Relaxed surfaces of CsTi28B32N8O8 (P-6m2)

Miller indices refer to the conventional cell with roughly a = 6.0 Å, c = 24.9 Å. A slab's termination, or an adsorbate's site, needn't be the most stable one. Unless it was free, the lattice is the bulk crystal's, which may come from another functional.

A (0001) slab (64 B, 2 Cs, 16 N, 16 O and 56 Ti atoms), relaxed in r2SCAN+rVV10:
154
Lattice="6.0082 0 0 0 10.4065 0 0 0 41.2657" pbc="T T F"
Cs 0 0.013 8.45
O 1.493 9.55 10.747
O 4.515 9.55 10.747
O 0 1.714 10.752
O 3.004 1.72 10.765
O 1.502 4.33 10.761
O 4.507 4.33 10.761
O 3.004 6.949 10.757
O 0 6.951 10.76
Ti 0 3.466 11.718
Ti 3.004 3.469 11.705
Ti 1.5 6.068 11.7
Ti 4.508 6.068 11.7
Ti 3.004 8.676 11.709
Ti 1.513 0.877 11.785
Ti 4.495 0.877 11.785
Ti 0 8.658 11.782
N 0 0 12.933
N 1.502 2.608 12.915
N 4.506 2.608 12.915
N 0 5.204 12.899
N 3.004 5.203 12.897
N 1.508 7.802 12.91
N 4.5 7.802 12.91
N 3.004 10.398 12.926
Ti 0 1.735 14.185
Ti 3.004 1.737 14.183
Ti 1.502 4.336 14.169
Ti 4.506 4.336 14.169
Ti 0 6.934 14.173
Ti 3.004 6.938 14.165
Ti 1.503 9.537 14.182
Ti 4.505 9.537 14.182
B 0 -0.001 15.83
B 3.004 0 15.83
B 1.502 0.868 15.8
B 4.506 0.868 15.8
B 1.502 2.602 15.827
B 4.506 2.602 15.827
B 0 3.47 15.793
B 3.004 3.47 15.793
B 0 5.202 15.821
B 3.004 5.203 15.82
B 1.502 6.069 15.79
B 4.506 6.069 15.79
B 1.502 7.804 15.825
B 4.506 7.804 15.825
B 0 8.67 15.797
B 3.004 8.67 15.796
Ti 0 1.735 17.41
Ti 3.004 1.734 17.41
Ti 1.502 4.337 17.407
Ti 4.506 4.337 17.407
Ti 0 6.937 17.408
Ti 3.004 6.937 17.408
Ti 1.502 9.538 17.411
Ti 4.506 9.538 17.411
B 0 0 19.026
B 3.004 0 19.025
B 1.502 0.867 19.025
B 4.506 0.867 19.025
B 1.502 2.602 19.025
B 4.506 2.602 19.025
B 0 3.469 19.024
B 3.004 3.469 19.023
B 0 5.203 19.023
B 3.004 5.203 19.023
B 1.502 6.07 19.023
B 4.506 6.07 19.023
B 1.502 7.804 19.024
B 4.506 7.804 19.024
B 0 8.672 19.024
B 3.004 8.672 19.024
Ti 0 1.734 20.633
Ti 3.004 1.734 20.633
Ti 1.502 4.336 20.632
Ti 4.506 4.336 20.632
Ti 0 6.937 20.632
Ti 3.004 6.937 20.632
Ti 1.502 9.539 20.634
Ti 4.506 9.539 20.634
B 0 0 22.242
B 3.004 0 22.242
B 1.502 0.867 22.243
B 4.506 0.867 22.243
B 1.502 2.601 22.241
B 4.506 2.601 22.241
B 0 3.468 22.241
B 3.004 3.469 22.241
B 0 5.203 22.24
B 3.004 5.203 22.24
B 1.502 6.07 22.241
B 4.506 6.07 22.241
B 1.502 7.805 22.241
B 4.506 7.805 22.241
B 0 8.672 22.242
B 3.004 8.672 22.242
Ti 0 1.734 23.857
Ti 3.004 1.734 23.857
Ti 1.502 4.335 23.855
Ti 4.506 4.335 23.855
Ti 0 6.938 23.855
Ti 3.004 6.938 23.856
Ti 1.502 9.54 23.858
Ti 4.506 9.54 23.858
B 0 0 25.446
B 3.004 -0.001 25.445
B 1.502 2.6 25.441
B 4.506 2.6 25.441
B 0 5.203 25.436
B 3.004 5.203 25.435
B 1.502 7.805 25.439
B 4.506 7.805 25.439
B 1.502 0.866 25.476
B 4.506 0.866 25.476
B 0 3.467 25.469
B 3.004 3.467 25.469
B 1.502 6.071 25.466
B 4.506 6.071 25.466
B 0 8.674 25.472
B 3.004 8.673 25.473
Ti 0 1.734 27.1
Ti 3.004 1.73 27.093
Ti 1.501 4.334 27.084
Ti 4.507 4.334 27.084
Ti 0 6.94 27.083
Ti 3.004 6.938 27.081
Ti 1.502 9.54 27.097
Ti 4.506 9.54 27.097
N 0 5.195 28.34
N 3.004 5.203 28.333
N 0 0 28.369
N 3.004 0.001 28.367
N 1.496 2.598 28.355
N 4.512 2.598 28.355
N 1.502 7.811 28.351
N 4.506 7.811 28.351
Ti 3.004 3.455 29.484
Ti 1.491 6.08 29.481
Ti 4.517 6.08 29.481
Ti 3.004 8.67 29.548
Ti 1.504 0.865 29.565
Ti 4.504 0.865 29.565
Ti 0 3.473 29.556
Ti 0 8.672 29.561
O 0 1.745 30.508
O 3.004 1.748 30.505
O 1.511 4.347 30.519
O 4.497 4.347 30.519
O 0 6.923 30.5
O 3.004 6.917 30.513
O 1.503 9.533 30.505
O 4.506 9.533 30.505
Cs 3.004 5.216 32.815

A (10-13) slab (96 B, 3 Cs, 24 N, 24 O and 84 Ti atoms), relaxed in r2SCAN+rVV10 with the first 117 atoms held:
231
Lattice="6.0082 0 0 3.0041 29.3762 0 0 0 31.5667" pbc="T T F"
Ti 4.507 28.853 12.462
Ti 7.509 28.853 12.462
O 1.509 9.493 12.598
O 4.5 9.493 12.598
B 4.506 22.904 12.825
B 7.51 22.904 12.825
Ti 3.004 24.732 12.948
Ti 6.008 24.732 12.947
N 3.004 11.785 13.016
N 6.008 11.778 13.018
B 4.506 26.533 13.054
B 7.51 26.533 13.054
B 3.004 18.799 13.321
B 6.008 18.798 13.321
Ti 4.506 20.621 13.44
Ti 7.51 20.621 13.44
B 3.004 22.443 13.559
B 6.008 22.443 13.559
Ti 6.008 9.834 13.84
B 1.502 14.682 13.81
B 4.506 14.682 13.81
Ti 3.004 9.867 13.871
Ti 3.004 16.51 13.932
Ti 6.008 16.51 13.933
B 4.506 18.338 14.056
B 7.51 18.338 14.056
O 1.496 2.376 14.276
O 4.513 2.376 14.276
Ti 1.501 12.388 14.419
Ti 4.507 12.388 14.419
Ti 3.004 1.11 14.51
Ti 6.008 1.068 14.493
B 4.506 25.638 14.54
B 7.51 25.638 14.54
B 3.004 14.248 14.561
B 6.008 14.248 14.561
N 4.51 29.002 14.599
N 7.506 29.002 14.599
Ti 3.004 27.467 14.664
Ti 6.008 27.472 14.665
O 3.004 8.119 14.812
O 6.008 8.105 14.811
Cs 6.008 5.011 14.909
B 3.004 21.521 15.029
B 6.008 21.522 15.029
N 1.498 10.399 15.215
N 4.51 10.399 15.215
Ti 4.506 23.349 15.152
Ti 7.51 23.349 15.152
B 3.004 25.151 15.258
B 6.008 25.151 15.258
B 4.506 17.416 15.525
B 7.51 17.416 15.525
Ti 3.004 19.238 15.644
Ti 6.008 19.238 15.644
B 4.506 21.06 15.763
B 7.51 21.06 15.763
B 3.004 13.3 16.014
B 6.008 13.3 16.014
Ti 1.51 8.491 16.064
Ti 4.499 8.491 16.064
Ti 4.506 15.127 16.137
Ti 7.51 15.127 16.137
B 3.004 16.956 16.26
B 6.008 16.956 16.26
O 3.004 0.988 16.489
O 6.008 0.981 16.476
Ti 3.004 11.009 16.624
Ti 6.008 11.006 16.621
B 3.004 24.256 16.744
B 6.008 24.256 16.744
Ti 4.499 29.068 16.686
Ti 7.518 29.068 16.686
B 1.502 12.865 16.765
B 4.506 12.865 16.765
N 3.004 27.615 16.81
N 6.008 27.613 16.803
Ti 4.505 26.088 16.87
Ti 7.511 26.088 16.87
O 1.496 6.728 17.006
O 4.513 6.728 17.006
B 4.506 20.139 17.233
B 7.51 20.139 17.233
N 3.004 9.013 17.425
N 6.008 9.02 17.424
Ti 3.004 21.967 17.355
Ti 6.008 21.967 17.355
B 4.506 23.768 17.462
B 7.51 23.768 17.462
B 3.004 16.033 17.728
B 6.008 16.034 17.729
Ti 4.506 17.856 17.848
Ti 7.51 17.856 17.848
B 3.004 19.678 17.967
B 6.008 19.678 17.967
Ti 3.004 7.069 18.247
B 1.502 11.917 18.218
B 4.506 11.917 18.218
Ti 6.008 7.102 18.279
Ti 3.004 13.745 18.34
Ti 6.008 13.745 18.34
B 4.506 15.573 18.463
B 7.51 15.573 18.463
O 4.513 28.988 18.684
O 7.504 28.988 18.684
Ti 1.503 9.623 18.827
Ti 4.505 9.623 18.827
B 4.506 22.873 18.948
B 7.51 22.873 18.948
Ti 3.004 27.721 18.918
Ti 6.008 27.679 18.901
B 3.004 11.483 18.969
B 6.008 11.483 18.969
N 4.502 26.237 19.007
N 7.514 26.237 19.007
Ti 3.004 24.707 19.073
Ti 6.008 24.703 19.071
O 1.504 12.464 8.388
O 4.504 12.464 8.388
Ti 3.004 12.488 9.459
Ti 6.008 12.494 9.457
O 1.512 4.88 9.789
O 4.497 4.88 9.789
N 1.501 2.285 10.187
N 4.507 2.285 10.187
Ti 3.004 3.795 10.192
Ti 6.008 3.854 10.199
B 4.506 28.48 10.172
B 7.51 28.48 10.172
Ti 3.004 0.815 10.331
Ti 6.008 0.824 10.331
O 3.004 10.851 10.378
O 6.008 10.87 10.38
Cs 3.004 7.654 10.514
B 3.004 24.4 10.669
B 6.008 24.4 10.669
B 3.004 27.883 10.674
B 6.008 27.881 10.673
Ti 4.506 26.109 10.772
Ti 7.51 26.109 10.772
N 1.504 13.116 10.888
N 4.504 13.116 10.888
B 4.506 20.301 11.169
B 7.51 20.301 11.169
B 4.506 23.826 11.221
B 7.51 23.826 11.221
Ti 3.004 21.994 11.27
Ti 6.008 21.994 11.271
Ti 1.496 11.283 11.7
Ti 4.512 11.283 11.7
B 3.004 16.192 11.662
B 6.008 16.19 11.662
B 3.004 19.728 11.731
B 6.008 19.728 11.731
Ti 4.506 17.879 11.761
Ti 7.51 17.879 11.761
O 3.004 3.747 12.042
O 6.008 3.759 12.054
Ti 3.004 13.795 12.192
Ti 6.008 13.797 12.194
Ti 1.506 2.371 12.279
Ti 4.502 2.371 12.279
B 4.506 15.65 12.27
B 7.51 15.65 12.27
B 3.004 27.013 12.298
B 6.008 27.014 12.298
N 3.004 0.961 12.382
N 6.008 0.961 12.374
Cs 3.004 2.333 19.01
O 3.004 5.354 19.255
O 6.008 5.363 19.258
B 3.004 18.771 19.467
B 6.008 18.771 19.467
Ti 4.506 20.589 19.547
Ti 7.51 20.589 19.547
N 1.507 7.684 19.611
N 4.501 7.684 19.611
B 3.004 22.386 19.683
B 6.008 22.386 19.682
B 1.502 14.666 19.959
B 4.506 14.666 19.959
Ti 3.004 16.485 20.039
Ti 6.008 16.485 20.039
B 4.506 18.31 20.221
B 7.51 18.31 20.221
Ti 1.494 5.943 20.492
Ti 4.515 5.943 20.492
B 3.004 10.574 20.451
B 6.008 10.574 20.451
Ti 1.502 12.379 20.528
Ti 4.506 12.379 20.528
B 3.004 14.208 20.715
B 6.008 14.208 20.715
O 3.004 27.554 20.886
O 6.008 27.552 20.884
Ti 3.004 8.317 21.009
Ti 6.008 8.319 21.012
Ti 4.507 26.218 20.961
Ti 7.509 26.218 20.961
B 1.502 10.155 21.223
B 4.506 10.155 21.223
Ti 4.506 23.357 21.174
Ti 7.51 23.357 21.174
B 3.004 21.524 21.293
B 6.008 21.525 21.293
N 3.004 24.835 21.274
N 6.008 24.835 21.274
Ti 3.004 19.251 21.74
Ti 6.008 19.251 21.74
B 4.506 17.396 21.788
B 7.51 17.396 21.788
B 4.506 20.97 21.843
B 7.51 20.97 21.843
N 3.004 6.249 21.867
N 6.008 6.254 21.868
Ti 4.506 15.135 22.237
Ti 7.51 15.135 22.237
B 3.004 13.296 22.289
B 6.008 13.296 22.288
B 3.004 16.826 22.337
B 6.008 16.826 22.337
Ti 3.004 11.042 22.736
Ti 6.008 11.043 22.737
B 1.502 9.228 22.773
B 4.506 9.228 22.773
B 1.502 12.736 22.837
B 4.506 12.736 22.837
Ti 1.504 7.03 23.065
Ti 4.504 7.03 23.065
B 3.004 8.69 23.34
B 6.008 8.691 23.341

A (10-12) slab (96 B, 3 Cs, 24 N, 24 O and 84 Ti atoms), relaxed in r2SCAN+rVV10 with the first 154 atoms held:
231
Lattice="6.0082 0 0 0 26.9739 0 0 0 34.3329" pbc="T T F"
O 0 10.501 12.992
O 3.004 10.515 12.99
N 1.498 12.831 13.016
N 4.51 12.831 13.016
B 0 19.469 12.975
B 3.004 19.47 12.975
B 1.502 26.387 13.048
B 4.506 26.387 13.048
Ti 1.502 17.646 13.152
Ti 4.506 17.646 13.152
Ti 0 24.592 13.237
Ti 3.004 24.592 13.237
B 0 15.822 13.33
B 3.004 15.822 13.33
O 1.496 4.762 13.4
O 4.513 4.762 13.4
B 1.502 22.769 13.415
B 4.506 22.769 13.415
Cs 0 7.465 13.595
Ti 0 3.506 13.829
Ti 3.004 3.551 13.838
B 1.502 15.517 14.142
B 4.506 15.517 14.142
N 1.506 2.101 14.169
N 4.502 2.101 14.169
Ti 1.51 11.087 14.165
Ti 4.499 11.087 14.165
B 0 22.434 14.215
B 3.004 22.434 14.215
Ti 0 13.659 14.304
Ti 3.004 13.663 14.307
Ti 1.502 20.617 14.395
Ti 4.506 20.617 14.395
Ti 0 0.598 14.483
Ti 3.004 0.602 14.484
B 0 18.8 14.575
B 3.004 18.8 14.575
B 1.502 25.747 14.66
B 4.506 25.747 14.66
O 1.496 9.501 15.382
O 4.513 9.501 15.382
N 0 11.831 15.42
N 3.004 11.824 15.423
B 1.502 18.466 15.375
B 4.506 18.466 15.375
B 0 25.383 15.448
B 3.004 25.383 15.448
Ti 0 16.642 15.552
Ti 3.004 16.642 15.552
Ti 1.502 23.589 15.637
Ti 4.506 23.589 15.637
B 1.502 14.819 15.73
B 4.506 14.819 15.73
O 0 3.745 15.799
O 3.004 3.754 15.811
B 0 21.765 15.815
B 3.004 21.766 15.815
Ti 1.495 2.508 16.217
Ti 4.514 2.508 16.217
B 0 14.513 16.542
B 3.004 14.513 16.542
N 0 1.094 16.576
N 3.004 1.091 16.569
Ti 3.004 10.04 16.552
Ti 0 10.078 16.577
B 1.502 21.43 16.615
B 4.506 21.43 16.615
Ti 1.503 12.655 16.706
Ti 4.505 12.655 16.706
Ti 0 19.613 16.795
Ti 3.004 19.613 16.795
Ti 1.501 26.572 16.885
Ti 4.507 26.572 16.885
B 1.502 17.796 16.975
B 4.506 17.796 16.975
B 0 24.743 17.06
B 3.004 24.743 17.06
O 0 8.508 17.791
O 3.004 8.493 17.793
N 1.506 10.823 17.816
N 4.502 10.823 17.816
B 0 17.462 17.775
B 3.004 17.462 17.775
B 1.502 24.379 17.848
B 4.506 24.379 17.848
Ti 1.502 15.638 17.953
Ti 4.506 15.638 17.953
Ti 0 22.585 18.037
Ti 3.004 22.585 18.038
B 0 13.815 18.13
B 3.004 13.815 18.13
O 1.509 2.754 18.201
O 4.5 2.754 18.201
B 1.502 20.762 18.215
B 4.506 20.762 18.215
Cs 3.004 5.457 18.395
Ti 0 1.544 18.638
Ti 3.004 1.499 18.629
B 1.502 13.509 18.942
B 4.506 13.509 18.942
N 1.498 0.094 18.969
N 4.51 0.094 18.969
Ti 1.495 9.08 18.965
Ti 4.514 9.08 18.965
B 0 20.427 19.015
B 3.004 20.427 19.015
Ti 0 11.655 19.107
Ti 3.004 11.652 19.104
Ti 1.502 18.61 19.195
Ti 4.506 18.61 19.195
Ti 0 25.569 19.284
Ti 3.004 25.564 19.283
B 0 16.792 19.375
B 3.004 16.792 19.375
B 1.502 23.739 19.46
B 4.506 23.739 19.46
O 1.509 7.494 20.183
O 4.5 7.494 20.183
N 0 9.817 20.223
N 3.004 9.823 20.221
B 1.502 16.458 20.175
B 4.506 16.458 20.175
B 0 23.376 20.248
B 3.004 23.376 20.248
Ti 0 14.635 20.353
Ti 3.004 14.635 20.353
Ti 1.502 21.581 20.438
Ti 4.506 21.581 20.438
B 1.502 12.811 20.53
B 4.506 12.811 20.53
O 0 1.746 20.611
O 3.004 1.738 20.6
B 0 19.758 20.615
B 3.004 19.758 20.615
Ti 1.51 0.5 21.017
Ti 4.499 0.5 21.017
B 0 12.506 21.342
B 3.004 12.506 21.343
Ti 0 8.033 21.352
Ti 3.004 8.071 21.377
B 1.502 19.423 21.415
B 4.506 19.423 21.415
N 0 26.058 21.37
N 3.004 26.061 21.376
Ti 1.501 10.647 21.506
Ti 4.507 10.647 21.506
Ti 0 17.606 21.595
Ti 3.004 17.606 21.595
Ti 1.503 24.564 21.686
Ti 4.505 24.564 21.686
B 1.502 15.788 21.775
B 4.506 15.788 21.775
B 0 22.735 21.86
B 3.004 22.736 21.86
O 3.004 12.677 8.387
O 0 12.936 8.365
O 1.512 6.472 8.569
O 4.497 6.472 8.569
Cs 3.004 9.235 9
Ti 3.004 5.447 9.145
Ti 0 5.528 9.141
N 1.502 3.977 9.392
N 4.507 3.977 9.392
Ti 1.513 13.039 9.435
Ti 4.495 13.039 9.435
Ti 0 2.563 9.786
Ti 3.004 2.552 9.788
B 1.502 0.846 9.91
B 4.506 0.846 9.91
B 0 0.337 10.49
B 3.004 0.336 10.489
O 1.504 11.52 10.526
O 4.504 11.52 10.526
N 3.004 13.933 10.709
N 0 13.896 10.78
Ti 1.502 25.579 10.871
Ti 4.507 25.579 10.871
O 0 5.745 10.988
O 3.004 5.729 10.974
B 0 23.874 11.045
B 3.004 23.874 11.045
Ti 1.505 4.412 11.439
Ti 4.503 4.412 11.439
B 1.502 23.4 11.683
B 4.506 23.4 11.683
N 0 3.036 11.773
N 3.004 3.038 11.781
Ti 0 12.071 11.8
Ti 3.004 12.101 11.825
Ti 1.5 14.576 11.97
Ti 4.508 14.576 11.97
Ti 0 21.598 12.041
Ti 3.004 21.598 12.041
Ti 1.503 1.574 12.134
Ti 4.506 1.574 12.134
B 1.502 19.902 12.248
B 4.506 19.902 12.248
B 0 26.725 12.228
B 3.004 26.725 12.228
B 0 15.462 22.611
B 3.004 15.462 22.611
B 1.502 22.319 22.597
B 4.506 22.319 22.597
N 1.5 8.657 22.651
N 4.508 8.657 22.651
Ti 1.502 13.624 22.735
Ti 4.506 13.624 22.735
Ti 0 20.606 22.784
Ti 3.004 20.606 22.784
B 0 11.803 22.935
B 3.004 11.805 22.935
B 1.502 18.787 23.142
B 4.506 18.787 23.142
Ti 0 9.624 23.722
Ti 3.004 9.63 23.73
B 1.502 11.471 23.755
B 4.506 11.471 23.755
B 0 18.313 23.789
B 3.004 18.313 23.789
Ti 1.502 16.623 23.972
Ti 4.506 16.623 23.972
B 0 14.81 24.305
B 3.004 14.81 24.305
B 1.502 14.358 24.944
B 4.506 14.358 24.944
Ti 0 12.674 25.117
Ti 3.004 12.674 25.118
B 1.502 10.714 25.386
B 4.506 10.714 25.386
B 0 10.486 25.818
B 3.004 10.489 25.82

A (10-11) slab (96 B, 3 Cs, 24 N, 24 O and 84 Ti atoms), relaxed in r2SCAN+rVV10 with the first 146 atoms held:
231
Lattice="6.0082 0 0 3.0041 25.4238 0 0 0 34.3923" pbc="T T F"
B 3.004 18.207 12.614
B 6.008 18.207 12.614
Ti 4.506 23.117 12.755
Ti 7.51 23.117 12.755
B 3.004 2.572 12.889
B 6.008 2.572 12.889
Ti 1.51 6.742 12.871
Ti 4.499 6.742 12.871
N 4.51 15.21 12.871
N 7.506 15.21 12.871
O 3.004 12.931 13.283
O 6.008 12.917 13.288
B 3.004 21.366 13.275
B 6.008 21.366 13.275
Ti 1.502 0.845 13.414
Ti 4.506 0.845 13.414
N 3.004 5.422 13.49
N 6.008 5.418 13.484
B 4.506 18.06 13.47
B 7.51 18.06 13.47
B 3.004 24.512 13.933
B 6.008 24.512 13.933
Ti 3.004 16.271 13.981
Ti 6.008 16.267 13.979
Ti 1.503 4.01 14.076
Ti 4.505 4.01 14.076
B 4.506 21.189 14.124
B 7.51 21.189 14.124
Ti 4.499 13.714 14.328
Ti 7.518 13.714 14.328
Cs 6.008 10.05 14.453
B 3.004 2.248 14.593
B 6.008 2.247 14.593
Ti 3.004 19.432 14.642
Ti 6.008 19.432 14.642
O 1.496 7.359 14.772
O 4.513 7.359 14.772
B 4.506 24.334 14.781
B 7.51 24.334 14.781
B 4.506 17.674 15.161
B 7.51 17.674 15.161
Ti 3.004 22.584 15.301
Ti 6.008 22.584 15.301
B 1.502 2.039 15.436
B 4.506 2.039 15.436
Ti 6.008 6.207 15.43
Ti 3.004 6.252 15.43
N 3.004 14.676 15.425
N 6.008 14.682 15.421
O 1.496 12.387 15.823
O 4.513 12.387 15.823
B 4.506 20.833 15.821
B 7.51 20.833 15.821
Ti 3.004 0.313 15.96
Ti 6.008 0.313 15.961
N 1.506 4.891 16.029
N 4.502 4.891 16.029
B 3.004 17.528 16.016
B 6.008 17.528 16.016
Ti 4.505 15.734 16.528
Ti 7.511 15.734 16.528
B 4.506 23.98 16.479
B 7.51 23.98 16.479
Ti 3.004 3.478 16.621
Ti 6.008 3.474 16.621
B 3.004 20.656 16.67
B 6.008 20.657 16.67
Ti 3.004 13.137 16.87
Ti 6.008 13.179 16.888
B 1.502 1.715 17.14
B 4.506 1.715 17.14
Ti 4.506 18.899 17.189
Ti 7.51 18.899 17.189
O 3.004 6.824 17.33
O 6.008 6.813 17.32
B 3.004 23.802 17.328
B 6.008 23.802 17.328
B 3.004 17.142 17.707
B 6.008 17.142 17.707
Ti 4.506 22.052 17.848
Ti 7.51 22.052 17.848
B 3.004 1.507 17.982
B 6.008 1.507 17.982
Ti 1.495 5.677 17.964
Ti 4.514 5.677 17.964
N 4.502 14.145 17.964
N 7.514 14.145 17.964
O 3.004 11.852 18.381
O 6.008 11.866 18.376
B 3.004 20.301 18.368
B 6.008 20.301 18.368
Ti 4.506 25.204 18.507
Ti 7.51 25.204 18.507
N 3.004 4.353 18.577
N 6.008 4.357 18.583
B 4.506 16.995 18.563
B 7.51 16.995 18.563
B 3.004 23.447 19.026
B 6.008 23.448 19.026
Ti 3.004 15.202 19.072
Ti 6.008 15.206 19.074
Ti 1.501 2.946 19.169
Ti 4.507 2.946 19.169
B 4.506 20.124 19.217
B 7.51 20.124 19.217
Ti 1.495 12.65 19.422
Ti 4.514 12.65 19.422
Cs 3.004 8.985 19.546
B 3.004 1.183 19.686
B 6.008 1.183 19.686
Ti 3.004 18.367 19.735
Ti 6.008 18.367 19.735
O 1.509 6.294 19.865
O 4.5 6.294 19.865
B 4.506 23.269 19.874
B 7.51 23.269 19.874
B 4.506 16.61 20.254
B 7.51 16.61 20.254
Ti 3.004 21.519 20.394
Ti 6.008 21.519 20.394
B 1.502 0.974 20.529
B 4.506 0.974 20.529
Ti 3.004 5.142 20.523
Ti 6.008 5.187 20.524
N 3.004 13.617 20.514
N 6.008 13.611 20.518
O 1.509 11.322 20.916
O 4.5 11.322 20.916
B 4.506 19.768 20.914
B 7.51 19.768 20.914
N 1.498 3.826 21.122
N 4.51 3.826 21.122
B 3.004 16.463 21.109
B 6.008 16.463 21.109
Ti 3.004 24.672 21.053
Ti 6.008 24.672 21.054
Ti 4.507 14.669 21.621
Ti 7.509 14.669 21.621
B 4.506 22.915 21.572
B 7.51 22.915 21.572
Ti 3.004 2.409 21.715
Ti 6.008 2.413 21.714
B 3.004 19.592 21.763
B 6.008 19.592 21.763
Ti 3.004 12.114 21.981
Ti 6.008 12.072 21.963
O 6.008 14.413 8.288
O 3.004 14.197 8.351
Ti 4.498 14.739 9.317
Ti 7.518 14.739 9.317
O 1.512 8.137 9.647
O 4.496 8.137 9.647
Cs 3.004 10.947 9.554
Ti 3.004 7.255 10.413
Ti 6.008 7.33 10.399
N 3.004 15.854 10.404
N 6.008 15.836 10.467
O 4.504 13.449 10.672
O 7.512 13.449 10.672
N 1.501 5.87 10.974
N 4.507 5.87 10.974
B 4.506 21.833 10.957
B 7.51 21.833 10.957
Ti 4.508 16.724 11.517
Ti 7.508 16.724 11.517
B 3.004 21.659 11.479
B 6.008 21.658 11.48
Ti 3.004 4.538 11.641
Ti 6.008 4.549 11.639
B 4.506 24.996 11.589
B 7.51 24.996 11.589
Ti 6.008 14.233 11.821
Ti 3.004 14.265 11.838
B 1.502 2.872 12.099
B 4.506 2.872 12.099
O 3.004 7.92 12.161
O 6.008 7.935 12.174
Ti 4.506 19.937 12.157
Ti 7.51 19.937 12.157
B 3.004 24.911 12.151
B 6.008 24.911 12.15
B 1.502 0.656 22.239
B 4.506 0.656 22.239
Ti 4.506 17.836 22.302
Ti 7.51 17.836 22.302
O 3.004 5.718 22.425
O 6.008 5.719 22.427
B 3.004 22.737 22.417
B 6.008 22.737 22.418
B 3.004 16.066 22.808
B 6.008 16.064 22.808
Ti 1.503 4.494 22.958
Ti 4.505 4.494 22.958
Ti 4.506 20.989 22.966
Ti 7.51 20.989 22.966
B 3.004 0.46 23.086
B 6.008 0.46 23.086
N 4.508 12.932 23.122
N 7.508 12.932 23.122
B 3.004 19.228 23.509
B 6.008 19.228 23.509
Ti 4.506 24.137 23.589
Ti 7.51 24.137 23.589
N 3.004 3.308 23.731
N 6.008 3.308 23.731
B 4.506 15.888 23.665
B 7.51 15.888 23.665
Ti 3.004 14.092 24.017
Ti 6.008 14.084 24.011
B 3.004 22.408 24.15
B 6.008 22.408 24.15
Ti 1.502 1.89 24.152
Ti 4.506 1.89 24.152
B 4.506 19.064 24.38
B 7.51 19.064 24.38
Ti 3.004 17.27 24.81
Ti 6.008 17.269 24.809
B 3.004 0.218 24.882
B 6.008 0.218 24.882
B 4.506 22.221 25.022
B 7.51 22.221 25.022
B 4.506 15.454 25.4
B 7.51 15.454 25.4
Ti 3.004 20.508 25.4
Ti 6.008 20.508 25.4
B 4.506 25.319 25.597
B 7.51 25.319 25.597
B 3.004 15.315 25.891
B 6.008 15.311 25.888
Ti 3.004 23.715 26.038
Ti 6.008 23.715 26.038
